Relaxed structures from a DFT study of these cases:
- a single Ru adatom on monolayer MoS2
- a 2-atom Ru cluster on monolayer MoS2
- a 3-atom Ru cluster on monolayer MoS2
- a 4-atom Ru cluster on monolayer MoS2
- a 5-atom Ru cluster on monolayer MoS2
- a 6-atom Ru cluster on monolayer MoS2

They can include metastable forms and reference structures, such as a clean host or a free molecule. Learned potentials proposed many of the starting structures, and made any amorphous part.

A slab (Mo16Ru3S32, net moment 4 μB), relaxed in rev-vdW-DF2:
51
Lattice="12.6803 0 0 6.3402 10.9815 0 0 0 21.5842" pbc="T T F"
S 7.933 0.875 1.947
S 6.31 3.687 1.947
S 1.581 0.905 1.986
S 4.748 0.911 1.971
S 11.107 0.897 1.995
S 3.166 3.67 1.972
S 9.511 3.661 1.966
S 12.694 3.67 1.992
S 4.757 6.419 1.995
S 7.915 6.426 1.995
S 11.11 6.413 1.992
S 14.267 6.407 1.986
S 12.686 9.143 1.972
S 15.862 9.146 1.995
S 6.343 9.153 2.007
S 9.5 9.153 1.986
Mo 1.599 2.736 3.546
Mo 7.873 2.715 3.495
Mo 11.111 2.728 3.518
Mo 4.75 2.751 3.532
Mo 9.503 5.513 3.518
Mo 11.094 8.253 3.546
Mo 12.682 10.975 3.532
Mo 0.01 0.001 3.572
Mo 3.17 0 3.553
Mo 3.172 5.492 3.554
Mo 6.337 5.493 3.564
Mo 12.684 5.493 3.567
Mo 4.759 8.238 3.573
Mo 7.931 8.245 3.573
Mo 14.267 8.238 3.554
Mo 15.851 10.978 3.564
S 9.397 3.595 5.018
S 1.598 0.92 5.13
S 4.763 0.919 5.102
S 7.909 0.915 5.1
S 6.332 3.647 5.1
S 3.181 3.657 5.115
S 4.75 6.401 5.132
S 14.278 6.413 5.123
S 15.844 9.149 5.132
S 6.345 9.154 5.144
S 9.521 9.16 5.13
S 12.683 9.162 5.115
S 11.091 0.911 5.186
S 12.739 3.675 5.177
S 7.92 6.404 5.186
S 11.137 6.449 5.177
Ru 10.934 2.927 6.404
Ru 9.587 5.26 6.404
Ru 9.701 3.771 8.282

A slab (Mo16Ru4S32, net moment 4 μB), relaxed in r2SCAN+rVV10:
52
Lattice="12.6896 0 0 6.3448 10.9895 0 0 0 21.6" pbc="T T F"
S 1.609 0.929 1.996
S 4.773 0.925 1.982
S 7.933 0.93 1.995
S 11.112 0.921 2.006
S 3.162 3.657 2.016
S 6.328 3.659 2.003
S 9.493 3.671 1.99
S 12.713 3.677 1.996
S 4.747 6.399 2.003
S 7.92 6.404 1.994
S 11.091 6.416 1.973
S 14.29 6.418 1.982
S 6.339 9.133 1.991
S 9.515 9.145 1.973
S 12.692 9.16 1.976
S 15.876 9.152 1.995
Mo 14.263 2.74 3.542
Mo 11.106 2.798 3.516
Mo 9.514 5.507 3.547
Mo 12.69 5.535 3.537
Mo 7.941 8.233 3.547
Mo 11.105 8.243 3.534
Mo 14.268 8.251 3.539
Mo 6.39 10.966 3.516
Mo 9.553 10.97 3.537
Mo 12.693 10.978 3.539
Mo 15.84 10.977 3.525
Mo 4.755 2.724 3.566
Mo 7.912 2.751 3.567
Mo 6.335 5.489 3.559
Mo 15.84 5.504 3.565
Mo 4.752 8.224 3.568
S 11.125 0.929 5.044
S 4.775 0.895 5.107
S 3.143 3.647 5.136
S 6.327 3.666 5.117
S 9.494 3.674 5.131
S 4.752 6.394 5.117
S 7.932 6.412 5.103
S 11.097 6.436 5.094
S 14.266 6.436 5.107
S 6.343 9.133 5.132
S 9.535 9.139 5.094
S 12.69 9.158 5.096
S 1.709 0.785 5.236
S 7.899 0.931 5.167
S 12.638 3.835 5.236
S 15.859 9.123 5.167
Ru 9.661 0.083 6.328
Ru 14.083 2.636 6.292
Ru 12.612 0.131 6.378
Ru 11.177 2.615 6.378

A slab (Mo16Ru4S32, net moment 2 μB), relaxed in r2SCAN+rVV10:
52
Lattice="12.6896 0 0 6.3448 10.9895 0 0 0 21.6" pbc="T T F"
S 15.862 9.145 1.94
S 1.602 0.932 2.007
S 4.745 0.93 2.006
S 7.886 0.945 1.975
S 11.15 0.945 1.974
S 3.172 3.665 2.024
S 6.341 3.665 2.022
S 9.516 3.659 2.014
S 12.696 3.667 2.021
S 4.758 6.374 2.002
S 7.931 6.386 2.003
S 11.101 6.386 2.005
S 14.273 6.38 2.005
S 6.378 9.168 1.978
S 9.518 9.168 1.982
S 12.659 9.163 1.981
Mo 9.521 0.037 3.458
Mo 4.792 8.224 3.489
Mo 7.951 8.235 3.537
Mo 11.081 8.23 3.538
Mo 14.246 8.223 3.491
Mo 0.019 0.006 3.557
Mo 3.173 0.001 3.563
Mo 6.327 0.004 3.558
Mo 1.588 2.751 3.581
Mo 4.757 2.751 3.58
Mo 7.927 2.751 3.571
Mo 11.108 2.752 3.566
Mo 6.35 5.492 3.578
Mo 9.516 5.487 3.57
Mo 12.685 5.493 3.578
Mo 15.859 5.492 3.583
S 15.861 9.219 4.938
S 1.592 0.914 5.127
S 4.754 0.914 5.126
S 7.95 0.879 5.133
S 11.085 0.882 5.127
S 3.173 3.66 5.141
S 6.348 3.661 5.135
S 9.518 3.662 5.13
S 12.685 3.661 5.136
S 7.938 6.418 5.12
S 11.096 6.416 5.12
S 6.399 9.167 5.121
S 9.517 9.151 5.109
S 12.632 9.168 5.123
S 4.76 6.427 5.155
S 14.274 6.416 5.18
Ru 14.43 8.566 6.37
Ru 17.302 8.556 6.381
Ru 14.76 10.839 7.113
Ru 16.994 10.826 7.127

A slab (Mo16Ru4S32, net moment 2 μB), relaxed in r2SCAN+rVV10:
52
Lattice="12.6896 0 0 6.3448 10.9895 0 0 0 21.6" pbc="T T F"
S 7.931 0.916 1.907
S 1.586 0.924 2.013
S 4.71 0.935 1.979
S 11.153 0.935 1.979
S 3.162 3.669 2.025
S 6.304 3.695 1.979
S 9.559 3.696 1.979
S 12.7 3.669 2.025
S 4.751 6.406 2.013
S 7.931 6.419 2.013
S 11.111 6.406 2.013
S 14.276 6.399 2.025
S 12.682 9.106 1.979
S 15.869 9.106 1.979
S 6.352 9.154 2.013
S 9.51 9.154 2.013
Mo 7.931 2.797 3.452
Mo 12.646 10.965 3.451
Mo 15.905 10.965 3.452
Mo 1.587 2.746 3.583
Mo 4.757 2.749 3.575
Mo 11.106 2.749 3.575
Mo 3.174 5.496 3.584
Mo 6.342 5.505 3.566
Mo 9.521 5.507 3.566
Mo 12.689 5.496 3.583
Mo 4.766 8.234 3.566
Mo 7.93 8.242 3.575
Mo 11.095 8.233 3.566
Mo 14.276 8.239 3.575
Mo 6.357 10.987 3.566
Mo 9.505 10.987 3.566
S 7.931 0.916 4.837
S 1.586 0.91 5.135
S 4.759 0.907 5.149
S 11.103 0.908 5.149
S 3.174 3.662 5.137
S 6.352 3.667 5.149
S 9.51 3.667 5.149
S 12.689 3.663 5.137
S 4.764 6.414 5.135
S 7.931 6.41 5.126
S 11.098 6.414 5.135
S 14.276 6.412 5.137
S 6.345 9.158 5.126
S 9.517 9.158 5.126
S 12.683 9.162 5.149
S 15.869 9.163 5.149
Ru 6.616 0.157 6.397
Ru 9.246 0.157 6.396
Ru 7.931 2.435 6.396
Ru 7.933 0.917 8.325

A slab (Mo16Ru4S32, net moment 2 μB), relaxed in PBEsol:
52
Lattice="12.5632 0 0 6.2816 10.8801 0 0 0 21.3849" pbc="T T F"
S 7.803 0.94 1.933
S 11.043 0.939 1.933
S 6.316 9.078 1.938
S 9.422 9.078 1.94
S 12.528 9.077 1.938
S 15.704 9.057 1.909
S 1.585 0.924 1.965
S 4.696 0.924 1.965
S 3.141 3.631 1.986
S 6.28 3.627 1.987
S 9.422 3.617 1.984
S 12.565 3.627 1.987
S 4.713 6.309 1.964
S 7.854 6.318 1.968
S 10.991 6.317 1.967
S 14.132 6.309 1.963
Mo 9.423 0.051 3.422
Mo 0.018 0.01 3.521
Mo 3.141 0.001 3.525
Mo 6.263 0.01 3.52
Mo 1.572 2.724 3.545
Mo 4.709 2.724 3.544
Mo 7.847 2.717 3.541
Mo 10.998 2.717 3.541
Mo 3.141 5.442 3.547
Mo 6.285 5.437 3.547
Mo 9.422 5.431 3.538
Mo 12.56 5.437 3.546
Mo 4.747 8.138 3.455
Mo 10.97 8.15 3.499
Mo 14.097 8.138 3.455
Mo 7.874 8.15 3.499
S 15.703 9.137 4.879
S 1.579 0.907 5.092
S 4.704 0.906 5.092
S 7.868 0.861 5.114
S 10.977 0.861 5.114
S 3.141 3.625 5.107
S 6.284 3.622 5.105
S 9.423 3.625 5.103
S 12.56 3.623 5.105
S 4.714 6.359 5.136
S 7.859 6.354 5.088
S 10.986 6.354 5.088
S 14.13 6.359 5.138
S 6.343 9.077 5.078
S 9.422 9.059 5.073
S 12.502 9.077 5.077
Ru 14.286 8.464 6.327
Ru 17.12 8.467 6.328
Ru 14.592 10.707 7.076
Ru 16.816 10.699 7.077

A slab (Mo16Ru4S32, net moment 2 μB), relaxed in rev-vdW-DF2:
52
Lattice="12.6803 0 0 6.3402 10.9815 0 0 0 21.5842" pbc="T T F"
S 15.851 9.144 1.929
S 1.599 0.934 1.99
S 4.741 0.933 1.989
S 7.88 0.947 1.961
S 11.14 0.947 1.961
S 3.17 3.665 2.011
S 6.339 3.66 2.01
S 9.51 3.651 2.007
S 12.682 3.661 2.01
S 4.759 6.369 1.986
S 7.928 6.378 1.99
S 11.092 6.377 1.991
S 14.26 6.369 1.985
S 6.376 9.162 1.96
S 9.511 9.163 1.963
S 12.644 9.161 1.96
Mo 9.511 0.051 3.461
Mo 4.796 8.213 3.486
Mo 7.949 8.227 3.531
Mo 11.071 8.227 3.531
Mo 14.224 8.213 3.486
Mo 0.018 0.009 3.553
Mo 3.17 0.002 3.557
Mo 6.322 0.009 3.553
Mo 7.921 2.744 3.573
Mo 11.1 2.744 3.573
Mo 4.754 2.75 3.578
Mo 14.266 2.75 3.579
Mo 6.344 5.487 3.578
Mo 9.51 5.481 3.571
Mo 12.677 5.487 3.579
Mo 15.85 5.496 3.578
S 15.85 9.206 4.909
S 1.592 0.915 5.135
S 4.748 0.915 5.135
S 3.17 3.662 5.149
S 6.343 3.656 5.148
S 9.51 3.658 5.147
S 12.677 3.656 5.149
S 7.933 6.414 5.129
S 11.088 6.414 5.129
S 9.51 9.145 5.116
S 6.402 9.162 5.121
S 12.619 9.161 5.121
S 7.937 0.87 5.16
S 11.084 0.87 5.161
S 4.759 6.418 5.176
S 14.261 6.418 5.178
Ru 14.433 8.569 6.405
Ru 17.267 8.571 6.406
Ru 14.73 10.81 7.164
Ru 16.971 10.805 7.165

A slab (Mo16Ru4S32, net moment 2 μB), relaxed in PBEsol:
52
Lattice="12.5632 0 0 6.2816 10.8801 0 0 0 21.3849" pbc="T T F"
S 4.658 0.928 1.938
S 7.852 0.907 1.873
S 11.046 0.928 1.938
S 6.236 3.662 1.938
S 9.467 3.662 1.938
S 12.555 9.01 1.938
S 15.712 9.01 1.938
S 1.57 0.916 1.975
S 3.13 3.633 1.988
S 12.574 3.633 1.988
S 4.703 6.342 1.975
S 11.001 6.342 1.975
S 14.134 6.335 1.988
S 7.852 6.356 1.974
S 6.29 9.062 1.974
S 9.414 9.062 1.974
Mo 7.852 2.778 3.413
Mo 12.513 10.851 3.413
Mo 15.754 10.851 3.413
Mo 1.57 2.717 3.549
Mo 4.711 2.72 3.539
Mo 10.993 2.72 3.539
Mo 3.143 5.441 3.549
Mo 12.561 5.441 3.549
Mo 6.279 5.452 3.532
Mo 9.425 5.452 3.532
Mo 4.721 8.152 3.531
Mo 7.852 8.16 3.54
Mo 10.983 8.152 3.531
Mo 14.133 8.16 3.539
Mo 6.293 10.876 3.532
Mo 9.411 10.876 3.532
S 7.852 0.907 4.778
S 1.57 0.899 5.103
S 4.709 0.898 5.121
S 10.995 0.898 5.121
S 3.142 3.626 5.105
S 6.287 3.633 5.121
S 9.417 3.633 5.121
S 12.562 3.626 5.104
S 7.852 6.347 5.095
S 14.133 6.348 5.105
S 4.718 6.351 5.103
S 10.986 6.351 5.103
S 6.282 9.066 5.095
S 9.422 9.067 5.095
S 12.555 9.068 5.121
S 15.713 9.068 5.121
Ru 6.54 0.149 6.344
Ru 9.164 0.149 6.344
Ru 7.852 2.421 6.344
Ru 7.852 0.906 8.257

A slab (Mo16Ru4S32, net moment 2 μB), relaxed in rev-vdW-DF2:
52
Lattice="12.6803 0 0 6.3402 10.9815 0 0 0 21.5842" pbc="T T F"
S 7.925 0.915 1.896
S 1.585 0.925 1.997
S 4.705 0.935 1.963
S 11.145 0.935 1.963
S 3.16 3.666 2.011
S 6.298 3.694 1.963
S 9.552 3.694 1.963
S 12.691 3.667 2.011
S 4.747 6.401 1.997
S 7.925 6.416 1.996
S 11.104 6.401 1.997
S 14.265 6.394 2.011
S 6.348 9.146 1.996
S 9.502 9.146 1.996
S 12.672 9.098 1.963
S 15.859 9.098 1.963
Mo 7.925 2.801 3.449
Mo 12.632 10.954 3.449
Mo 15.899 10.954 3.449
Mo 1.585 2.743 3.582
Mo 4.755 2.745 3.572
Mo 11.095 2.745 3.572
Mo 3.173 5.492 3.582
Mo 6.337 5.503 3.563
Mo 9.514 5.503 3.562
Mo 12.678 5.492 3.582
Mo 4.765 8.227 3.563
Mo 7.925 8.236 3.571
Mo 11.086 8.227 3.563
Mo 14.265 8.236 3.571
Mo 6.353 10.978 3.563
Mo 9.498 10.978 3.563
S 7.925 0.915 4.829
S 1.585 0.907 5.146
S 3.172 3.659 5.147
S 12.678 3.659 5.147
S 4.762 6.41 5.146
S 7.925 6.406 5.135
S 11.088 6.41 5.145
S 14.266 6.408 5.147
S 6.341 9.151 5.135
S 9.51 9.151 5.135
S 4.75 0.908 5.163
S 11.1 0.908 5.163
S 6.343 3.668 5.163
S 9.507 3.668 5.163
S 12.672 9.15 5.163
S 15.858 9.15 5.163
Ru 6.607 0.153 6.418
Ru 9.244 0.153 6.418
Ru 7.925 2.438 6.418
Ru 7.926 0.915 8.34

A slab (Mo16Ru5S32), relaxed in r2SCAN+rVV10:
53
Lattice="12.6896 0 0 6.3448 10.9895 0 0 0 21.6" pbc="T T F"
S 1.573 0.889 1.984
S 4.748 0.912 1.963
S 7.962 0.934 1.99
S 11.101 0.912 2.017
S 3.184 3.636 1.964
S 12.68 3.621 1.98
S 6.373 3.679 1.99
S 9.536 3.677 2.014
S 4.784 6.427 2
S 7.934 6.412 2.027
S 11.063 6.447 2.01
S 14.281 6.414 1.956
S 6.338 9.15 2.019
S 9.5 9.152 2.021
S 12.664 9.175 1.995
S 15.889 9.178 1.994
Mo 3.164 0.014 3.546
Mo 6.35 0.043 3.528
Mo 1.598 2.718 3.534
Mo 4.783 2.74 3.522
Mo 3.197 5.467 3.488
Mo 12.657 5.479 3.494
Mo 14.291 8.286 3.504
Mo 9.519 0.005 3.576
Mo 11.103 2.731 3.573
Mo 7.945 2.756 3.556
Mo 6.348 5.486 3.574
Mo 9.514 5.495 3.589
Mo 7.912 8.232 3.581
Mo 17.436 8.246 3.578
Mo 11.086 8.266 3.553
Mo 19.03 10.984 3.57
S 14.225 6.398 4.946
S 1.587 0.914 5.112
S 4.762 0.925 5.09
S 7.929 0.936 5.108
S 11.106 0.91 5.134
S 3.198 3.583 5.113
S 6.344 3.651 5.108
S 9.517 3.651 5.131
S 12.732 3.665 5.111
S 4.739 6.397 5.142
S 7.927 6.406 5.14
S 6.33 9.16 5.131
S 11.134 6.321 5.225
S 15.843 9.146 5.16
S 9.463 9.192 5.166
S 12.724 9.287 5.151
Ru 11.207 8.243 6.316
Ru 15.558 5.459 6.362
Ru 13.972 7.857 6.489
Ru 13.523 4.393 7.126
Ru 12.327 6.254 7.361

A slab (Mo16Ru5S32, net moment 2 μB), relaxed in r2SCAN+rVV10:
53
Lattice="12.6896 0 0 6.3448 10.9895 0 0 0 21.6" pbc="T T F"
S 6.356 3.632 1.941
S 4.737 6.436 1.941
S 1.58 0.898 1.999
S 4.772 0.864 2.004
S 7.924 0.879 2.016
S 11.093 0.91 2.015
S 3.125 3.636 1.959
S 9.541 3.679 1.998
S 12.671 3.667 1.999
S 11.117 6.424 2.018
S 14.238 6.448 2.004
S 8.016 6.46 1.952
S 6.37 9.171 1.998
S 9.536 9.163 2.019
S 12.703 9.166 2.047
S 15.826 9.17 2.016
Mo 6.412 5.533 3.426
Mo 4.722 2.708 3.489
Mo 7.961 2.729 3.5
Mo 14.242 2.728 3.548
Mo 15.809 5.483 3.489
Mo 17.447 8.277 3.5
Mo 9.517 0 3.581
Mo 12.687 0.001 3.565
Mo 11.103 2.744 3.565
Mo 9.535 5.51 3.571
Mo 12.685 5.493 3.572
Mo 7.953 8.25 3.571
Mo 11.111 8.246 3.588
Mo 14.273 8.244 3.611
Mo 9.513 10.987 3.572
Mo 12.69 10.986 3.611
S 6.312 3.716 4.943
S 4.788 6.356 4.943
S 1.577 0.909 5.12
S 11.105 0.917 5.13
S 3.117 3.631 5.101
S 12.679 3.659 5.12
S 7.954 6.424 5.136
S 11.116 6.411 5.136
S 9.524 9.168 5.136
S 4.747 0.919 5.178
S 7.934 0.923 5.192
S 9.526 3.676 5.153
S 14.273 6.4 5.178
S 6.361 9.16 5.153
S 12.681 9.153 5.163
S 15.869 9.157 5.192
Ru 7.702 2.904 6.321
Ru 4.78 7.966 6.321
Ru 4.87 3.002 6.414
Ru 6.194 5.408 6.42
Ru 3.449 5.464 6.414

A slab (Mo16Ru5S32, net moment 4 μB), relaxed in r2SCAN+rVV10:
53
Lattice="12.6896 0 0 6.3448 10.9895 0 0 0 21.6" pbc="T T F"
S 11.091 0.916 1.941
S 1.622 0.94 1.984
S 4.759 0.917 2.014
S 7.901 0.92 2.001
S 3.185 3.668 2.015
S 6.342 3.659 2.018
S 9.49 3.679 1.99
S 12.731 3.685 1.981
S 4.758 6.398 2.009
S 7.923 6.406 1.995
S 11.104 6.424 2
S 14.279 6.413 2.008
S 6.348 9.117 1.975
S 15.852 9.127 1.991
S 9.524 9.157 2.002
S 12.679 9.154 2.005
Mo 11.125 2.797 3.476
Mo 9.518 5.512 3.548
Mo 7.94 8.234 3.55
Mo 6.383 10.971 3.464
Mo 15.828 10.964 3.504
Mo 4.76 2.745 3.577
Mo 7.926 2.747 3.581
Mo 1.596 2.759 3.573
Mo 3.173 5.496 3.571
Mo 6.347 5.495 3.568
Mo 12.686 5.503 3.556
Mo 4.762 8.233 3.563
Mo 11.101 8.244 3.568
Mo 14.254 8.246 3.561
Mo 9.519 10.984 3.564
Mo 12.679 10.97 3.565
S 11.092 0.927 4.895
S 4.754 0.906 5.126
S 3.182 3.671 5.132
S 6.342 3.672 5.129
S 9.522 3.678 5.134
S 4.763 6.405 5.122
S 7.937 6.413 5.121
S 11.098 6.409 5.116
S 14.267 6.415 5.118
S 6.351 9.154 5.127
S 9.509 9.153 5.119
S 12.681 9.153 5.131
S 1.583 0.917 5.156
S 7.91 0.916 5.172
S 12.721 3.687 5.183
S 15.859 9.123 5.163
Ru 9.755 0.093 6.416
Ru 12.437 0.088 6.391
Ru 11.077 2.531 6.385
Ru 10.21 1.728 8.478
Ru 17.627 10.782 8.466

A slab (Mo16Ru5S32, net moment 4 μB), relaxed in r2SCAN+rVV10:
53
Lattice="12.6896 0 0 6.3448 10.9895 0 0 0 21.6" pbc="T T F"
S 1.582 0.932 2.033
S 4.756 0.921 2
S 7.965 0.923 1.988
S 11.127 0.93 2.017
S 9.53 3.63 1.985
S 3.152 3.651 1.985
S 6.358 3.658 1.975
S 12.701 3.652 2.033
S 4.761 6.425 1.975
S 7.92 6.405 1.952
S 11.099 6.368 1.976
S 14.279 6.406 2
S 6.322 9.186 1.985
S 9.478 9.176 1.976
S 12.691 9.159 2.005
S 15.885 9.184 1.988
Mo 3.166 0.006 3.537
Mo 6.378 0.039 3.525
Mo 4.755 2.776 3.542
Mo 3.196 5.478 3.542
Mo 6.346 5.495 3.523
Mo 9.489 5.462 3.527
Mo 12.692 5.486 3.537
Mo 7.888 8.234 3.527
Mo 11.032 8.201 3.499
Mo 14.327 8.252 3.525
Mo 9.541 0.014 3.563
Mo 1.609 2.76 3.598
Mo 7.936 2.75 3.554
Mo 11.1 2.752 3.582
Mo 4.764 8.245 3.554
Mo 6.347 10.984 3.582
S 12.633 9.125 5.035
S 7.966 0.928 5.147
S 11.116 0.923 5.133
S 3.196 3.677 5.128
S 6.35 3.681 5.093
S 9.503 3.666 5.116
S 4.777 6.406 5.093
S 7.909 6.398 5.081
S 10.976 6.379 5.148
S 6.34 9.145 5.116
S 9.426 9.064 5.148
S 15.89 9.182 5.147
S 1.608 0.902 5.187
S 4.792 1.015 5.153
S 12.688 3.689 5.187
S 14.378 6.39 5.153
Ru 12.67 5.755 6.323
Ru 9.733 10.843 6.323
Ru 11.163 8.277 6.398
Ru 14.082 8.27 6.352
Ru 12.616 10.807 6.352

A slab (Mo16Ru5S32, net moment 4 μB), relaxed in r2SCAN+rVV10:
53
Lattice="12.6896 0 0 6.3448 10.9895 0 0 0 21.6" pbc="T T F"
S 1.584 0.937 1.969
S 4.761 0.898 1.996
S 7.935 0.863 1.975
S 11.102 0.916 1.952
S 3.156 3.684 1.991
S 6.351 3.66 1.993
S 9.565 3.686 1.976
S 12.716 3.689 1.988
S 4.734 6.416 1.992
S 7.946 6.418 1.998
S 11.104 6.429 2.036
S 14.259 6.421 2.019
S 6.327 9.148 1.971
S 9.539 9.144 1.98
S 12.674 9.147 2.034
S 15.854 9.121 1.986
Mo 6.341 0 3.541
Mo 12.685 0.003 3.512
Mo 4.719 2.736 3.519
Mo 8.008 2.704 3.487
Mo 11.148 2.748 3.533
Mo 6.336 5.533 3.519
Mo 9.514 5.497 3.541
Mo 7.937 8.275 3.54
Mo 9.491 10.968 3.536
Mo 15.883 10.951 3.532
Mo 14.274 2.752 3.558
Mo 12.691 5.485 3.581
Mo 15.847 5.504 3.565
Mo 14.285 8.247 3.579
Mo 17.443 8.242 3.559
Mo 11.066 8.263 3.6
S 6.381 3.64 4.999
S 1.559 0.906 5.085
S 11.128 0.901 5.077
S 3.167 3.679 5.146
S 12.7 3.652 5.122
S 4.744 6.407 5.146
S 14.268 6.417 5.13
S 6.339 9.187 5.086
S 9.485 9.179 5.131
S 15.876 9.155 5.123
S 4.601 0.885 5.202
S 8.063 0.895 5.155
S 9.603 3.555 5.16
S 11.067 6.385 5.165
S 7.878 6.565 5.208
S 12.693 9.202 5.167
Ru 6.354 0.281 6.309
Ru 9.277 5.345 6.309
Ru 4.992 2.75 6.381
Ru 7.849 2.796 6.397
Ru 6.458 5.29 6.379

A slab (Mo16Ru5S32, net moment 6 μB), relaxed in r2SCAN+rVV10:
53
Lattice="12.6896 0 0 6.3448 10.9895 0 0 0 21.6" pbc="T T F"
S 1.558 0.931 1.99
S 4.787 0.934 1.986
S 7.941 0.922 2.007
S 11.1 0.917 2.01
S 3.172 3.668 1.995
S 6.348 3.663 2.002
S 9.517 3.66 2.01
S 12.685 3.66 1.996
S 4.748 6.404 1.994
S 7.926 6.387 1.997
S 11.103 6.379 1.99
S 14.279 6.407 1.995
S 6.322 9.165 1.997
S 9.511 9.154 1.963
S 12.72 9.173 1.986
S 15.863 9.161 2.002
Mo 3.179 0.043 3.491
Mo 7.893 8.22 3.515
Mo 11.144 8.227 3.491
Mo 6.355 0.006 3.563
Mo 9.52 -0.001 3.567
Mo 12.685 0.004 3.575
Mo 7.931 2.75 3.567
Mo 11.106 2.749 3.565
Mo 4.756 2.755 3.553
Mo 14.277 2.761 3.55
Mo 6.321 5.498 3.553
Mo 9.519 5.489 3.575
Mo 12.702 5.489 3.55
Mo 15.859 5.493 3.56
Mo 4.749 8.22 3.553
Mo 14.281 8.236 3.553
S 9.518 9.158 4.933
S 1.582 0.933 5.144
S 7.94 0.921 5.121
S 11.097 0.922 5.123
S 3.17 3.663 5.114
S 6.337 3.667 5.115
S 9.52 3.655 5.123
S 12.697 3.667 5.116
S 4.748 6.404 5.121
S 11.117 6.398 5.144
S 14.274 6.409 5.114
S 15.861 9.149 5.115
S 4.789 0.937 5.171
S 7.916 6.372 5.164
S 6.304 9.164 5.164
S 12.723 9.174 5.171
Ru 8.092 8.335 6.403
Ru 10.895 8.322 6.397
Ru 9.483 10.769 6.397
Ru 9.682 7.954 8.434
Ru 8.557 9.903 8.434

A slab (Mo16Ru5S32), relaxed in PBEsol:
53
Lattice="12.5632 0 0 6.2816 10.8801 0 0 0 21.3849" pbc="T T F"
S 7.866 0.838 1.926
S 1.572 0.931 1.932
S 11.005 0.899 1.917
S 9.489 3.649 1.925
S 3.107 3.658 1.93
S 12.594 3.672 1.945
S 4.668 6.36 1.931
S 15.681 9.018 1.945
S 6.263 9.052 1.933
S 4.71 0.88 1.963
S 6.3 3.617 1.952
S 7.874 6.362 1.965
S 10.988 6.37 2.021
S 14.097 6.368 1.991
S 9.448 9.051 1.964
S 12.54 9.059 2.021
Mo 6.3 0.014 3.519
Mo 7.983 2.645 3.457
Mo 4.636 2.717 3.462
Mo 11.056 2.727 3.492
Mo 14.129 2.733 3.521
Mo 9.42 5.416 3.519
Mo 15.687 5.45 3.521
Mo 6.248 5.506 3.463
Mo 7.847 8.194 3.519
Mo 17.26 8.158 3.522
Mo 15.729 10.821 3.493
Mo 6.287 10.877 3.477
Mo 9.39 10.868 3.517
Mo 12.556 5.432 3.561
Mo 10.954 8.182 3.594
Mo 14.137 8.17 3.561
S 6.368 3.576 4.84
S 11.028 0.887 5.034
S 1.538 0.909 5.061
S 8.033 0.875 5.131
S 9.54 3.487 5.128
S 12.576 3.613 5.101
S 3.13 3.651 5.108
S 4.684 6.344 5.108
S 14.125 6.352 5.105
S 6.262 9.095 5.062
S 9.381 9.092 5.117
S 15.722 9.061 5.101
S 4.539 0.916 5.15
S 10.932 6.312 5.152
S 7.756 6.493 5.155
S 12.563 9.136 5.151
Ru 6.29 0.354 6.26
Ru 4.99 2.799 6.286
Ru 6.353 5.156 6.287
Ru 9.119 5.255 6.26
Ru 7.712 2.801 6.385

A slab (Mo16Ru5S32), relaxed in rev-vdW-DF2:
53
Lattice="12.6803 0 0 6.3402 10.9815 0 0 0 21.5842" pbc="T T F"
S 11.109 0.906 1.938
S 9.574 3.682 1.95
S 7.938 0.849 1.951
S 1.588 0.936 1.954
S 4.755 0.892 1.994
S 3.139 3.689 1.954
S 6.357 3.65 1.978
S 12.71 3.703 1.965
S 4.715 6.419 1.954
S 7.945 6.418 1.994
S 11.086 6.427 2.043
S 14.229 6.427 2.01
S 6.324 9.137 1.955
S 9.533 9.138 1.987
S 12.658 9.148 2.044
S 15.829 9.104 1.965
Mo 4.679 2.744 3.502
Mo 8.057 2.67 3.492
Mo 11.16 2.751 3.522
Mo 6.305 5.556 3.502
Mo 15.877 10.923 3.523
Mo 6.346 10.978 3.509
Mo 6.36 0.016 3.557
Mo 14.259 2.758 3.551
Mo 9.506 5.465 3.556
Mo 12.674 5.482 3.588
Mo 15.832 5.501 3.55
Mo 14.27 8.246 3.589
Mo 17.422 8.235 3.552
Mo 7.921 8.271 3.552
Mo 11.055 8.259 3.622
Mo 9.477 10.968 3.55
S 6.432 3.607 4.888
S 1.551 0.918 5.102
S 11.132 0.894 5.074
S 12.694 3.648 5.139
S 3.154 3.688 5.147
S 4.724 6.405 5.146
S 14.255 6.411 5.143
S 15.868 9.145 5.14
S 6.32 9.18 5.103
S 4.579 0.925 5.203
S 8.109 0.884 5.177
S 9.628 3.52 5.172
S 11.04 6.374 5.192
S 7.827 6.554 5.207
S 9.471 9.175 5.158
S 12.68 9.215 5.192
Ru 6.351 0.372 6.323
Ru 9.193 5.297 6.322
Ru 5.05 2.828 6.357
Ru 6.416 5.192 6.359
Ru 7.78 2.829 6.462

A slab (Mo16Ru5S32, net moment 4 μB), relaxed in PBEsol:
53
Lattice="12.5632 0 0 6.2816 10.8801 0 0 0 21.3849" pbc="T T F"
S 1.542 0.923 1.946
S 4.754 0.927 1.938
S 10.992 6.314 1.946
S 9.409 9.059 1.926
S 12.602 9.093 1.938
S 7.866 0.915 1.97
S 10.989 0.905 1.971
S 3.146 3.633 1.958
S 6.284 3.628 1.969
S 9.419 3.624 1.971
S 12.557 3.623 1.955
S 4.697 6.339 1.964
S 7.84 6.323 1.961
S 14.141 6.348 1.958
S 6.255 9.068 1.961
S 15.707 9.068 1.969
Mo 3.164 0.054 3.444
Mo 11.051 8.153 3.444
Mo 6.295 0.008 3.529
Mo 12.559 0 3.538
Mo 4.707 2.725 3.522
Mo 7.852 2.723 3.534
Mo 10.995 2.721 3.526
Mo 14.135 2.732 3.513
Mo 6.257 5.444 3.526
Mo 9.42 5.437 3.538
Mo 12.575 5.435 3.512
Mo 15.698 5.437 3.53
Mo 4.702 8.137 3.526
Mo 7.805 8.133 3.488
Mo 14.136 8.154 3.522
Mo 15.707 10.878 3.534
S 9.415 9.063 4.858
S 1.571 0.922 5.099
S 4.736 0.923 5.14
S 7.864 0.914 5.094
S 10.988 0.914 5.089
S 3.135 3.623 5.085
S 6.271 3.631 5.086
S 9.427 3.619 5.089
S 12.57 3.631 5.08
S 4.698 6.339 5.096
S 11.006 6.34 5.099
S 14.127 6.344 5.084
S 12.59 9.08 5.139
S 15.702 9.056 5.086
S 7.839 6.299 5.155
S 6.234 9.079 5.155
Ru 10.781 8.245 6.354
Ru 8.043 8.27 6.351
Ru 9.39 10.654 6.354
Ru 9.644 7.931 8.406
Ru 8.547 9.828 8.405
